Relaxed structures: P42/mnm TiO2(110) on 4H SiC(10-10)

3 cells of TiO2(110) on 2 of SiC(10-10), with [001] along [1-210]; the film is strained by +3.9% and +3.4% in the plane and −1.3% along its normal. The learned potential PET-MAD placed the film on the substrate, for up to three pairs of terminations. DFT then relaxed up to 6 Å on each side of the interface, with the rest of the substrate held and the rest of the film rigid, and the same atoms of each slab alone.

The strained slab of P42/mnm TiO2(110) alone (72 O and 36 Ti atoms), relaxed in r2SCAN+rVV10:
108
Lattice="3.074 0 0 0 20.1256 0 0 0 32" pbc="T T F"
O 0.077 6.097 6.815
O 0.077 12.805 6.815
O 0.077 19.514 6.816
Ti 1.689 6.164 7.829
Ti 1.69 12.872 7.829
Ti 1.686 19.58 7.829
O 1.606 1.473 7.896
O 1.586 3.956 7.871
O 1.607 8.181 7.895
O 1.585 10.664 7.871
O 1.608 14.89 7.895
O 1.587 17.373 7.871
Ti 3.071 2.775 8.163
Ti 3.07 9.483 8.163
Ti 3.067 16.192 8.163
O 3.047 6.091 9.301
O 3.046 12.8 9.301
O 3.049 19.509 9.301
O 0.002 2.791 9.961
O 0.002 9.5 9.961
O 0.001 16.208 9.961
Ti 3.069 6.299 11.129
Ti 3.07 13.007 11.129
Ti 3.07 19.716 11.128
O 1.529 0.704 11.201
O 1.525 4.78 11.237
O 1.528 7.413 11.202
O 1.524 11.488 11.237
O 1.528 14.121 11.202
O 1.526 18.197 11.238
Ti 1.528 2.999 11.301
Ti 1.528 9.707 11.3
Ti 1.53 16.416 11.301
O 3.064 2.769 12.441
O 3.064 9.477 12.441
O 3.064 16.186 12.441
O 3.064 6.122 13.168
O 3.064 12.83 13.168
O 3.064 19.538 13.168
O 1.526 1.472 14.405
Ti 3.064 2.77 14.406
O 1.528 4.064 14.406
Ti 1.527 6.124 14.406
O 1.526 8.181 14.405
Ti 3.064 9.478 14.406
O 1.528 10.773 14.406
Ti 1.527 12.833 14.406
O 1.526 14.889 14.405
Ti 3.064 16.187 14.406
O 1.528 17.481 14.406
Ti 1.527 19.541 14.406
O 3.064 6.123 15.643
O 3.064 12.832 15.643
O 3.064 19.54 15.643
O 3.064 2.767 16.37
O 3.064 9.476 16.37
O 3.064 16.184 16.37
O 1.528 0.71 17.609
Ti 1.527 2.77 17.608
O 1.526 4.827 17.607
Ti 3.064 6.124 17.609
O 1.528 7.419 17.609
Ti 1.527 9.478 17.608
O 1.526 11.535 17.607
Ti 3.064 12.832 17.609
O 1.528 14.127 17.609
Ti 1.527 16.187 17.608
O 1.526 18.244 17.607
Ti 3.064 19.541 17.609
O 3.064 2.769 18.845
O 3.064 9.477 18.845
O 3.064 16.186 18.845
O 3.064 6.122 19.572
O 3.064 12.83 19.572
O 3.064 19.538 19.572
Ti 1.526 6.36 20.705
Ti 1.526 13.068 20.705
Ti 1.526 19.777 20.705
O 1.533 1.426 20.777
O 1.521 4.067 20.821
O 1.533 8.135 20.777
O 1.521 10.776 20.821
O 1.533 14.843 20.777
O 1.521 17.484 20.821
Ti 3.044 2.952 20.891
Ti 3.044 9.661 20.891
Ti 3.044 16.369 20.891
O 3.071 6.154 22.049
O 3.071 12.863 22.049
O 3.071 19.571 22.049
O 3.051 2.731 22.717
O 3.051 9.439 22.717
O 3.051 16.148 22.717
Ti 3.066 6.132 23.84
Ti 3.066 12.84 23.84
Ti 3.066 19.549 23.84
O 1.563 0.596 24.144
O 1.573 4.826 24.11
O 1.563 7.304 24.144
O 1.573 11.535 24.11
O 1.563 14.013 24.144
O 1.573 18.243 24.11
Ti 1.621 2.818 24.182
Ti 1.621 9.526 24.182
Ti 1.621 16.235 24.182
O 0.035 2.748 25.195
O 0.035 9.457 25.195
O 0.035 16.165 25.195
